Relaxed structures: amorphous SiO2/HfO2 with an oxide layer of 75% Sn and 25% Ta

Each slab has the added oxide between SiO2 below and HfO2 above. Learned potentials melted, quenched and relaxed it. DFT then relaxed only its middle, for up to 12 steps.

A slab (Hf24O113Si24Sn6Ta2), relaxed in r2SCAN:
169
Lattice="10.5 0 0 0 10.5 0 0 0 29" pbc="T T F"
O 8.543 4.627 5.127
O 10.306 6.548 5.149
O 1.223 1.496 5.158
O 0.797 4.043 5.151
O 3.434 2.932 5.442
O 5.775 4.204 5.388
O 0.224 9.252 5.486
Si 10.056 5 5.631
Si 1.808 2.898 5.767
Si 1.114 0.074 5.939
Si 7.151 4.893 5.951
O 6.842 6.506 5.983
O 2.092 7.518 5.979
Si 0.482 7.724 6.031
O 2.669 10.062 5.992
Si 4.738 3.371 6.345
O 4.549 8.046 6.289
Si 3.081 8.616 6.627
Si 5.918 7.465 6.92
O 5.706 2.26 7.115
O 0.391 0.531 7.307
O 10.038 4.964 7.262
O 1.788 3.089 7.404
O 7.397 4.171 7.397
O 6.677 8.809 7.402
O 8.363 1.619 7.492
O 4.088 4.281 7.541
O 0.072 7.45 7.606
Si 7.131 2.637 7.882
Si 9.507 0.617 8.115
O 5.611 6.534 8.212
O 2.691 8.867 8.192
O 8.942 9.605 8.219
Si 2.647 4.184 8.277
O 1.87 5.605 8.266
Si 0.286 5.98 8.287
Si 7.537 9.067 8.747
O 7.78 7.621 9.393
O 6.91 2.553 9.504
O 9.937 1.015 9.596
Si 6.513 6.649 9.595
O 9.98 5.874 9.665
O 2.877 3.718 9.797
Si 2.829 8.677 9.772
O 6.629 9.881 9.794
O 3.252 7.16 10.121
O 7.247 5.381 10.204
O 4.056 9.62 10.306
O 8.994 3.621 10.619
Si 8.848 5.225 10.63
O 1.45 8.943 10.554
O 5.617 7.508 10.796
Si 5.538 9.338 10.856
Si 7.666 2.71 10.955
Si 9.731 0.808 11.175
Si 2.896 4.305 11.309
O 8.225 1.278 11.487
O 4.27 5.223 11.52
O 1.705 5.402 11.462
Si 4.092 6.822 11.464
O 0.394 1.742 11.782
O 9.916 9.807 11.779
O 9.122 5.855 12.081
Si 0.84 9.081 12.058
O 6.892 3.37 12.191
O 5.881 9.845 12.287
O 2.685 3.128 12.357
O 3.77 7.697 12.733
Sn 0.41 5.806 12.843
O 0.758 7.727 13.008
O 1.863 9.898 12.996
Ta 1.128 2.42 13.361
O 7.252 7.511 13.48
Si 6.81 3.396 13.85
O 0.414 4.12 13.815
O 5.352 2.714 14.086
Sn 6.219 9.056 14.06
O 7.122 4.953 14.306
Ta 2.786 8.77 14.352
O 10.422 1.387 14.452
O 2.491 1.627 14.483
O 7.926 2.513 14.591
O 4.433 9.461 14.746
O 3.269 4.775 14.797
Si 7.267 6.496 14.794
O 7.094 10.3 15.206
Sn 3.841 2.987 15.295
O 2.675 7.171 15.266
O 5.813 6.94 15.457
O 8.547 6.978 15.706
Hf 8.374 1.113 15.924
O 2.016 9.61 15.876
Hf 1.019 0.935 16.108
Hf 4.103 6.003 16.1
O 9.629 10.001 16.282
O 5.213 4.045 16.478
O 2.241 2.594 16.644
O 10.028 2.172 16.928
Hf 8.992 8.284 17.265
O 7.512 2.047 17.624
O 4.053 7.602 17.748
O 0.498 7.756 17.734
O 3.339 5.244 17.828
O 7.119 7.372 17.847
O 1.055 0.061 17.934
O 7.501 9.835 17.979
O 0.476 4.638 18.105
O 7.571 4.631 18.067
Hf 2.243 8.867 18.109
O 4.061 10.132 18.058
Sn 5.919 3.407 18.267
Hf 9.247 3.507 18.263
O 4.068 2.63 18.444
Sn 2.271 3.611 18.391
Hf 5.714 8.753 18.388
O 9.15 7.274 19.258
Hf 0.408 6.276 19.431
Hf 7.61 0.719 19.463
Hf 7.431 6.171 19.472
Hf 4.013 0.948 19.568
O 1.995 2.046 19.631
O 9.334 2.057 19.607
Hf 3.893 6.261 19.552
O 2.183 7.387 19.598
Sn 0.457 0.752 19.671
O 6.002 1.973 19.715
O 5.604 4.825 19.783
O 5.644 7.368 19.863
O 2.283 4.842 20.048
O 9.245 4.845 19.994
O 2.273 9.995 20.006
O 5.786 10.037 19.995
O 9.328 10.05 20.012
O 3.994 0.699 21.648
O 7.5 0.699 21.648
O 0.488 0.702 21.653
O 0.498 5.954 21.662
O 4.004 5.954 21.653
O 7.498 5.952 21.657
O 3.998 3.425 21.838
O 7.498 3.424 21.848
O 3.994 8.674 21.847
O 7.498 8.671 21.849
O 0.495 3.428 21.851
O 0.493 8.674 21.854
Hf 2.249 4.544 22.137
Hf 5.748 4.543 22.136
Hf 9.245 4.544 22.143
Hf 2.244 9.791 22.136
Hf 5.747 9.787 22.13
Hf 9.244 9.791 22.137
Hf 0.494 1.956 23.237
Hf 3.996 1.956 23.229
Hf 7.495 1.951 23.234
Hf 0.495 7.207 23.247
Hf 3.997 7.205 23.24
Hf 7.496 7.204 23.243
O 2.244 0.664 23.604
O 5.747 0.66 23.599
O 9.242 0.661 23.61
O 2.254 5.912 23.612
O 5.747 5.91 23.613
O 9.245 5.911 23.619
O 2.249 3.104 23.659
O 5.743 3.102 23.66
O 9.243 3.103 23.667
O 2.245 8.355 23.667
O 5.745 8.353 23.663
O 9.243 8.355 23.671

A slab (Hf24O113Si24Sn6Ta2), relaxed in r2SCAN:
169
Lattice="10.5 0 0 0 10.5 0 0 0 30" pbc="T T F"
O 5.078 5.465 5.542
O 4.267 8.167 5.488
O 4.216 2.88 5.617
O 3.462 0.288 5.731
O 9.48 2.924 5.928
O 1.594 2.156 6.011
O 6.843 3.628 5.981
O 1.657 8.867 6.127
Si 5.261 3.991 6.242
Si 5.203 6.975 6.167
Si 3.259 9.254 6.239
Si 3.172 1.799 6.287
O 6.788 7.422 6.27
O 10.28 0.239 6.364
O 8.656 5.58 6.451
O 9.494 8.159 6.5
Si 0.085 1.847 6.56
Si 8.335 3.964 6.555
Si 8.275 7.118 6.931
Si 0.212 9.227 6.851
O 4.516 6.729 7.607
O 3.715 9.208 7.809
O 3.427 1.845 7.898
O 4.916 3.97 7.854
O 8.313 3.641 8.136
O 0.013 2.103 8.161
O 0.502 9.185 8.469
O 8.092 7.309 8.552
Si 3.869 7.798 8.607
Si 4.4 2.756 8.827
Si 9.313 2.744 9.029
O 2.362 7.375 9.035
O 5.733 1.923 9.222
O 8.614 1.331 9.508
Si 1.071 8.176 9.608
O 10.341 7.172 9.944
O 4.91 7.646 9.861
Si 8.763 7.582 9.989
O 3.519 3.328 10.079
O 9.748 3.689 10.235
O 8.615 9.185 10.299
Si 8.642 0.243 10.7
Si 6.233 1.98 10.821
O 3.29 5.816 10.834
O 8.039 6.548 11.01
O 1.393 9.006 10.955
O 6.961 3.389 11.122
Si 4.386 6.95 11.248
O 7.151 0.65 11.343
Si 2.999 4.294 11.302
Sn 8.437 4.669 11.308
O 9.746 0.634 11.809
O 5.003 1.793 11.841
O 1.464 4.145 11.808
O 3.713 8.238 11.896
O 2.919 0.241 12.175
Si 2.459 9.182 12.161
O 5.365 6.195 12.33
O 3.861 4.089 12.65
Si 4.266 0.788 12.883
O 9.502 4.606 12.899
Si 0.501 4.006 13.127
O 5.275 10.015 13.108
O 8.357 9.091 13.184
Si 9.855 1.175 13.351
O 0.356 2.414 13.415
Si 4.49 5.336 13.481
Sn 7.08 10.481 13.535
O 2.018 8.762 13.641
O 8.312 1.577 13.838
O 3.425 6.419 14.002
O 4.095 1.434 14.333
O 10.384 0.033 14.392
O 10.457 7.106 14.35
O 1.038 4.745 14.46
O 5.251 4.585 14.672
Sn 9.288 8.551 14.856
Ta 2.915 7.924 15.138
Si 0.53 5.987 15.398
O 7.003 0.178 15.594
O 7.624 7.921 15.647
O 4.643 8.204 15.676
O 6.947 3.423 16.059
O 1.854 6.702 16.11
O 2.322 9.694 16.059
Sn 3.592 0.876 16.166
Si 5.415 4.043 16.19
Sn 0.593 0.455 16.345
Ta 7.791 1.8 16.328
O 1.905 1.876 16.252
O 9.618 2.028 16.424
O 9.934 5.653 16.497
O 9.86 9.393 16.626
O 4.59 2.698 16.777
Hf 6.346 8.811 16.789
O 5.189 5.271 17.175
O 4.907 10.294 17.205
O 7.697 1.677 18.155
O 7.535 9.707 18.328
O 5.655 7.827 18.408
O 0.054 0.627 18.458
O 0.454 4.016 18.505
Sn 9.858 5.831 18.481
O 0.469 7.614 18.472
O 2.914 0.671 18.607
O 8.474 7.343 18.603
O 3.097 4.29 18.701
O 8.477 4.303 18.678
Hf 9.615 9.101 18.744
O 3.226 7.711 18.792
Hf 4.133 2.5 18.906
Hf 9.655 2.549 18.865
Hf 4.364 5.971 18.891
Hf 4.371 9.535 19.149
O 5.6 3.632 19.407
O 5.306 0.966 19.571
Hf 7.128 0.463 20.047
Hf 1.709 7.617 20.146
Hf 7.086 7.66 20.106
Hf 1.59 0.625 20.178
Hf 1.703 4.188 20.174
Hf 7.203 4.342 20.241
O 0.536 5.879 20.241
O 5.871 6.012 20.195
O 0.556 9.373 20.247
O 0.485 2.363 20.38
O 8.224 2.353 20.535
O 5.864 9.291 20.495
O 3.03 2.427 20.622
O 3.067 5.906 20.645
O 8.467 9.384 20.595
O 8.313 5.989 20.736
O 3.031 9.502 20.663
O 1.913 0.663 22.296
O 7.163 0.66 22.297
O 1.913 4.161 22.298
O 7.161 4.162 22.298
O 1.913 7.662 22.295
O 7.164 7.658 22.295
O 4.441 0.662 22.497
O 9.693 0.659 22.496
O 4.441 4.165 22.496
O 9.691 4.156 22.497
O 4.442 7.662 22.494
O 9.692 7.66 22.494
Hf 3.331 2.413 22.781
Hf 8.58 2.408 22.782
Hf 3.33 5.914 22.781
Hf 8.581 5.909 22.78
Hf 3.331 9.411 22.781
Hf 8.582 9.41 22.781
Hf 0.669 0.657 23.884
Hf 5.916 0.66 23.883
Hf 0.667 4.157 23.883
Hf 5.916 4.162 23.884
Hf 0.666 7.658 23.882
Hf 5.918 7.66 23.882
O 1.964 2.409 24.254
O 4.771 2.414 24.309
O 7.211 2.41 24.253
O 10.023 2.407 24.308
O 1.965 5.912 24.255
O 4.774 5.914 24.308
O 7.215 5.913 24.255
O 10.024 5.908 24.306
O 1.964 9.41 24.254
O 4.773 9.411 24.308
O 7.213 9.413 24.252
O 10.023 9.408 24.308

A slab (Hf24O113Si24Sn6Ta2), relaxed in r2SCAN:
169
Lattice="10.5 0 0 0 10.5 0 0 0 29" pbc="T T F"
O 6.141 0.869 5.109
O 4.824 8.987 5.229
O 6.362 3.542 5.335
O 5.346 5.989 5.287
O 8.602 1.873 5.395
O 3.577 0.885 5.729
Si 7.016 2.098 5.735
Si 4.957 0.007 5.837
O 0.947 1.643 5.869
O 10.083 3.88 5.858
O 9.335 6.486 5.919
Si 5.143 7.518 5.896
O 1.465 5.712 5.963
Si 9.977 2.309 6.204
Si 5.979 4.816 6.265
Si 10.425 5.354 6.415
O 6.708 7.78 6.377
Si 2.174 0.802 6.549
O 1.809 9.721 6.521
Si 7.979 6.825 6.795
O 3.753 7.246 6.76
O 7.331 5.355 6.984
Si 2.366 6.455 7.114
O 6.782 2.084 7.348
O 5.356 10.391 7.434
O 5.014 4.557 7.545
O 1.222 7.476 7.659
O 9.706 1.882 7.751
Si 1.21 9.049 7.869
O 10.347 5.186 8.03
O 2.41 1.189 8.145
O 8.545 7.534 8.115
O 10.334 9.829 8.144
Si 6.513 0.741 8.205
O 2.702 5.34 8.241
O 7.905 10.429 8.224
Si 9.359 0.531 8.585
Si 4.13 4.897 8.862
O 2.213 9.273 9.091
Si 2.615 0.268 9.489
Si 10.111 5.09 9.606
O 6.16 1.28 9.69
O 4.906 6.008 9.74
Si 8.352 7.289 9.709
O 3.785 3.62 9.771
O 8.622 5.684 9.934
O 10.45 3.584 10.12
O 4.037 0.056 10.174
O 9.481 0.696 10.209
O 6.859 7.702 10.186
O 0.615 6.012 10.513
O 9.57 8.078 10.498
O 1.587 0.836 10.603
Si 5.182 0.903 10.929
Si 5.596 6.926 10.899
Si 0.141 0.703 11.312
Si 3.599 3.456 11.37
Si 0.287 7.366 11.355
O 4.434 7.946 11.431
O 1.729 8.082 11.407
O 4.353 2.065 11.686
Si 0.439 3.513 11.68
O 2.046 3.537 11.818
O 6.046 0.151 12.039
O 6.272 6.132 12.138
O 4.346 4.575 12.201
O 0.095 2.018 12.29
Si 3.067 8.014 12.322
O 9.96 4.495 12.426
O 0.29 10.155 12.573
O 10.234 7.264 12.918
O 8.155 9.394 12.944
O 2.997 9.379 13.247
O 3.067 6.763 13.329
Si 6.914 10.347 13.373
Ta 5.582 5.019 13.591
Sn 1.53 0.553 13.868
O 7.473 4.546 13.905
Sn 9.4 5.382 14.046
O 7.493 1.165 14.103
O 3.512 0.989 14.242
Sn 9.499 8.759 14.197
O 5.549 3.109 14.272
O 5.947 9.394 14.316
O 0.817 5.333 14.704
O 3.676 4.416 14.832
O 5.595 6.498 14.759
O 8.588 7.014 14.877
O 1.587 2.278 15.001
Hf 4.026 9.576 15.106
O 0.497 9.818 15.108
Hf 7.409 2.821 15.236
Hf 2.654 6.135 15.189
Ta 3.9 2.545 15.411
O 9.34 3.753 15.381
O 2.563 8.15 15.65
Hf 6.745 7.789 15.772
O 8.352 9.252 15.943
O 5.324 1.497 16.187
Hf 0.702 3.721 16.195
O 5.176 8.805 16.613
O 3.084 10.489 16.67
O 6.4 3.835 16.768
O 1.627 5.356 16.929
O 4.023 6.216 16.923
O 8.058 1.748 16.965
O 3.187 2.843 17.14
Hf 1.464 9.337 17.054
O 6.779 6.757 17.468
O 0.521 7.652 17.677
Hf 8.543 10.316 17.695
O 0.099 0.164 17.82
Sn 6.267 1.933 17.974
O 0.181 3.227 18.007
Hf 5.351 5.143 17.979
O 6.593 10.441 18.127
Hf 2.51 6.456 18.321
Hf 4.495 9.726 18.325
O 2.789 8.574 18.456
O 3.413 4.759 18.978
O 8.654 8.683 18.957
O 5.437 3.33 19.088
O 4.525 1.068 19.15
Sn 10.46 1.78 19.261
Hf 3.402 2.766 19.306
Sn 10.127 7.318 19.401
Hf 6.898 7.546 19.412
O 8.739 0.979 19.65
O 5.58 6.05 19.727
O 5.361 8.708 19.661
O 1.813 1.436 19.752
O 1.266 6.211 19.841
O 8.585 6.194 19.816
O 6.918 2.248 21.462
O 10.416 2.248 21.465
O 3.41 2.251 21.463
O 3.41 7.5 21.46
O 6.918 7.498 21.457
O 10.415 7.497 21.46
O 6.92 4.972 21.649
O 3.418 4.974 21.655
O 10.421 4.97 21.656
O 3.418 10.225 21.654
O 6.919 10.223 21.655
O 10.419 10.221 21.654
Hf 1.668 0.842 21.947
Hf 5.169 0.84 21.946
Hf 8.67 0.839 21.947
Hf 1.668 6.091 21.946
Hf 5.17 6.089 21.941
Hf 8.671 6.089 21.942
Hf 3.418 3.507 23.046
Hf 6.92 3.506 23.042
Hf 10.419 3.504 23.049
Hf 3.417 8.756 23.044
Hf 6.919 8.752 23.043
Hf 10.418 8.753 23.044
O 1.667 2.215 23.419
O 5.168 2.215 23.414
O 8.669 2.212 23.418
O 1.666 7.464 23.415
O 5.168 7.463 23.409
O 8.668 7.461 23.412
O 1.671 4.657 23.476
O 5.171 4.655 23.47
O 8.668 4.655 23.471
O 1.669 9.906 23.474
O 5.168 9.904 23.472
O 8.669 9.902 23.474

A slab (Hf24O113Si24Sn6Ta2), relaxed in r2SCAN:
169
Lattice="10.5 0 0 0 10.5 0 0 0 29" pbc="T T F"
O 1.266 4.502 5.026
O 0.423 7.21 5.134
O 9.204 5.132 5.202
O 2.024 1.841 5.351
O 6.231 4.824 5.39
O 1.295 9.807 5.419
O 7.524 7.031 5.459
O 6.347 9.361 5.54
Si 0.225 5.643 5.59
O 9.134 9.117 5.574
O 3.734 3.728 5.734
Si 7.704 5.474 5.797
Si 2.143 3.384 5.854
Si 0.193 8.676 5.859
O 3.873 10.435 5.943
Si 7.675 8.526 6.021
Si 2.305 0.413 6.085
Si 4.957 4.532 6.419
Si 5.14 9.681 6.616
O 4.251 5.845 7.057
O 0.579 5.734 7.184
O 7.866 5.01 7.346
O 1.551 3.405 7.396
O 4.654 8.32 7.355
O 0.396 8.59 7.45
O 5.615 3.677 7.636
O 7.579 8.41 7.646
O 2.048 0.667 7.668
O 5.914 10.472 7.817
O 7.849 2.363 8.085
Si 4.088 7.032 8.145
Si 7.139 3.821 8.165
Si 1.022 4.642 8.308
O 2.556 7.418 8.495
Si 7.001 9.549 8.64
O 10.324 1.406 8.727
Si 1.189 8.236 8.799
O 8.312 10.434 8.849
Si 1.252 0.697 9.069
Si 8.757 1.432 9.063
O 2.292 4.933 9.314
O 10.259 4.674 9.355
O 5.014 6.721 9.432
O 1.311 9.638 9.585
O 7.112 4.262 9.72
O 0.179 7.277 9.683
O 6.684 8.97 10.085
O 1.881 1.591 10.236
Si 10.243 5.92 10.452
O 8.445 1.79 10.604
Si 2.399 5.105 10.924
Si 4.96 6.653 11.05
Si 6.566 4.132 11.214
O 5.32 3.099 11.312
O 3.459 6.204 11.375
O 0.989 5.628 11.5
O 9.065 5.847 11.547
O 2.742 3.713 11.643
O 5.99 5.57 11.691
Si 6.575 8.967 11.688
O 5.286 7.984 11.857
O 10.173 3.192 12.036
Si 8.738 2.388 12.057
Sn 1.577 1.635 12.179
O 7.689 3.651 12.285
O 6.126 10.394 12.28
Si 4.084 3.046 12.353
O 3.513 1.589 12.646
O 7.831 8.482 12.591
O 0.552 0.076 12.753
Sn 9.802 4.876 13.213
O 8.624 1.399 13.284
O 4.343 3.962 13.685
Si 5.667 10.422 13.836
O 1.044 2.328 13.992
O 4.278 9.622 13.969
O 1.175 5.033 14.142
O 3.814 6.881 14.121
O 9.685 6.887 14.13
O 5.608 1.427 14.288
Sn 10.157 0.808 14.414
O 6.816 6.759 14.415
Ta 8.11 8.11 14.501
O 1.974 8.613 14.471
Sn 5.253 5.604 14.573
Sn 1.107 6.919 14.728
Si 3.585 8.401 14.721
O 6.749 9.629 14.785
O 6.461 4.062 15.037
O 9.377 4.095 15.027
O 9.341 9.612 15.086
Sn 4.938 2.733 15.484
Hf 1.276 3.443 15.698
O 7.904 1.597 15.929
O 3.064 2.764 15.856
O 0.151 1.771 16.204
O 4.008 8.351 16.267
Hf 8.001 3.487 16.425
O 4.356 5.266 16.427
O 7.891 8.048 16.523
O 1.381 6.516 16.577
Hf 7.705 10.298 16.657
O 5.811 2.954 17.263
O 7.095 5.044 17.567
O 6.074 0.063 17.658
O 1.237 3.692 17.735
O 9.241 0.16 17.974
Ta 5.218 4.69 18.011
O 9.471 5.674 17.98
Hf 3.669 7.525 18.016
O 2.049 0.995 18.234
O 8.912 3.007 18.222
Hf 0.198 1.702 18.333
Hf 0.64 6.807 18.411
Hf 7.743 6.913 18.387
O 1.825 8.487 18.52
O 5.434 6.561 18.556
O 2.621 5.984 18.844
O 9.595 7.949 19.006
O 4.091 3.876 19.295
O 7.213 8.664 19.341
O 4.186 8.883 19.302
Hf 2.105 4.132 19.569
Hf 9.318 4.419 19.626
Hf 2.414 10.15 19.569
Hf 5.777 10.193 19.57
Hf 9.016 9.715 19.738
O 0.416 2.99 19.981
O 0.393 0.25 20.059
O 0.511 5.596 20.089
O 7.806 5.746 20.084
O 7.534 0.583 20.189
O 4.075 0.704 20.182
O 2.282 4.563 21.776
O 5.785 4.555 21.779
O 9.282 4.558 21.776
O 2.277 9.809 21.776
O 5.783 9.806 21.781
O 9.273 9.809 21.779
O 2.282 1.833 21.978
O 5.782 1.83 21.985
O 9.28 1.834 21.98
O 2.28 7.086 21.962
O 5.779 7.08 21.97
O 9.277 7.083 21.966
Hf 0.529 0.719 22.265
Hf 4.03 0.719 22.272
Hf 7.531 0.717 22.273
Hf 0.528 5.968 22.254
Hf 4.028 5.966 22.26
Hf 7.529 5.964 22.26
Hf 2.282 3.305 23.362
Hf 5.784 3.301 23.366
Hf 9.284 3.304 23.364
Hf 2.278 8.55 23.355
Hf 5.78 8.547 23.36
Hf 9.278 8.548 23.358
O 0.531 4.594 23.727
O 4.029 4.593 23.732
O 7.534 4.592 23.734
O 0.525 9.839 23.73
O 4.025 9.837 23.734
O 7.527 9.836 23.739
O 0.533 2.153 23.793
O 4.031 2.153 23.798
O 7.533 2.151 23.801
O 0.53 7.398 23.782
O 4.026 7.398 23.786
O 7.529 7.396 23.786

A slab (Hf24O113Si24Sn6Ta2), relaxed in r2SCAN:
169
Lattice="10.5 0 0 0 10.5 0 0 0 30" pbc="T T F"
O 4.432 2.27 5.429
O 1.666 3.479 5.546
O 6.175 0.134 5.715
O 7.003 2.709 5.847
O 9.395 3.806 5.773
O 8.606 9.774 6.098
Si 5.783 1.675 6.156
Si 3.135 2.977 6.162
O 7.207 5.324 6.389
O 6.801 7.912 6.371
O 0.163 8.031 6.421
Si 0.353 3.848 6.497
Si 7.929 3.869 6.5
Si 7.053 9.508 6.541
O 0.58 0.2 6.655
O 3.737 4.37 6.727
Si 10.016 9.482 6.838
O 2.503 6.864 6.874
O 0.433 5.36 7.114
O 2.725 1.775 7.168
Si 6.63 6.561 7.276
Si 0.928 6.899 7.327
Si 3.577 5.791 7.473
O 0.365 2.667 7.644
O 5.041 6.431 7.565
Si 1.262 1.297 7.657
O 5.627 1.62 7.791
O 8.175 3.65 8.086
O 6.676 9.743 8.114
O 9.646 9.429 8.406
O 7.392 6.573 8.721
Si 6.426 0.661 8.848
O 2.892 5.455 8.905
O 0.65 7.372 8.882
O 1.536 0.612 9.086
O 7.923 1.244 9.111
Si 8.594 2.647 9.384
Si 10.181 8.528 9.616
O 9.999 2.007 9.987
O 5.784 0.403 10.273
Si 0.513 0.764 10.334
Si 7.646 6.936 10.294
O 8.91 7.93 10.368
Si 2.823 5.235 10.511
O 7.871 3.264 10.704
O 0.176 9.7 10.659
O 3.867 2.208 10.836
O 1.815 3.961 10.773
O 6.32 7.541 11.01
O 4.298 4.908 11.116
O 8.226 5.72 11.173
O 2.184 6.503 11.312
O 1.388 1.372 11.542
Si 2.403 2.601 11.466
Si 6.191 0.248 11.832
Si 7.975 4.332 11.93
Sn 5.081 3.289 11.983
O 7.76 10.277 12.072
Si 5.584 7.977 12.405
O 5.253 9.56 12.377
O 5.971 1.641 12.589
O 6.547 4.356 12.706
Si 2.59 7.24 12.71
O 4.201 7.237 12.707
O 2.005 8.758 12.761
O 9.171 3.987 12.988
O 2.8 2.964 13.068
O 0.192 0.112 13.43
O 6.534 7.699 13.674
Sn 8.799 10.421 13.705
Si 1.547 9.838 13.873
O 2.798 0.394 14.019
O 2.03 6.486 14.02
Si 2.953 1.964 14.388
O 8.911 6.127 14.447
O 8.06 1.507 14.537
Si 9.313 4.585 14.505
O 4.462 2.448 14.883
O 8.733 9.029 15.128
O 0.268 4.411 15.162
Hf 7.648 7.375 15.194
O 1.193 9.081 15.297
O 1.746 2.25 15.416
O 8.265 3.832 15.522
Sn 1.72 7.022 15.886
O 9.689 0.632 16.296
Ta 8.466 2.096 16.276
O 2.316 5.208 16.516
Ta 1.312 3.655 16.641
Sn 4.978 2.886 16.709
O 10.402 7.278 16.799
O 6.835 7.355 16.922
Hf 10.214 9.361 16.858
O 6.713 1.901 17.038
O 3.092 7.857 16.975
O 10.065 2.871 17.163
O 3.126 2.746 17.39
O 5.518 3.818 18.391
O 8.766 8.95 18.406
O 0.916 9.225 18.455
O 1.226 3.818 18.686
O 5.048 8.884 18.747
O 4.987 6.343 18.848
O 8.485 1.123 18.854
Hf 6.688 7.546 18.887
Hf 3.382 7.597 18.867
O 1.392 1.226 18.998
O 4.898 1.249 18.972
O 8.4 3.592 18.965
O 8.503 6.398 18.983
O 1.489 6.579 19.025
Sn 10.197 7.523 19.125
Sn 3.104 2.202 19.299
Hf 6.78 2.338 19.278
Hf 10.15 2.461 19.284
O 3.078 9.069 20.281
Hf 4.983 10.139 20.316
Hf 8.508 10.146 20.316
Hf 1.36 10.155 20.343
O 3.275 3.82 20.385
Hf 4.997 5.022 20.38
Hf 8.429 4.975 20.43
Hf 1.477 5.059 20.38
O 6.856 9.018 20.384
O 6.593 3.745 20.715
O 10.245 3.809 20.728
O 10.176 8.957 20.652
O 6.724 0.981 20.827
O 10.156 1.027 20.843
O 3.26 6.271 20.834
O 6.687 6.293 20.789
O 3.19 0.965 20.895
O 10.215 6.271 20.851
O 1.452 5.106 22.504
O 4.951 5.109 22.502
O 8.46 5.108 22.504
O 1.453 10.356 22.503
O 4.954 10.36 22.503
O 8.46 10.356 22.504
O 1.452 2.385 22.699
O 4.949 2.387 22.696
O 8.45 2.385 22.701
O 1.449 7.634 22.703
O 4.949 7.636 22.7
O 8.446 7.634 22.702
Hf 3.2 1.273 22.987
Hf 6.699 1.275 22.988
Hf 10.201 1.271 22.987
Hf 3.198 6.524 22.989
Hf 6.697 6.523 22.99
Hf 10.198 6.521 22.99
Hf 1.452 3.858 24.088
Hf 4.95 3.859 24.087
Hf 8.453 3.858 24.088
Hf 1.45 9.109 24.089
Hf 4.949 9.109 24.088
Hf 8.45 9.108 24.089
O 3.202 2.712 24.513
O 6.698 2.713 24.512
O 10.201 2.712 24.511
O 3.2 5.154 24.461
O 6.701 5.152 24.459
O 10.202 5.153 24.463
O 3.2 7.964 24.514
O 6.695 7.962 24.516
O 10.197 7.961 24.513
O 3.199 10.404 24.459
O 6.702 10.403 24.458
O 10.202 10.402 24.461
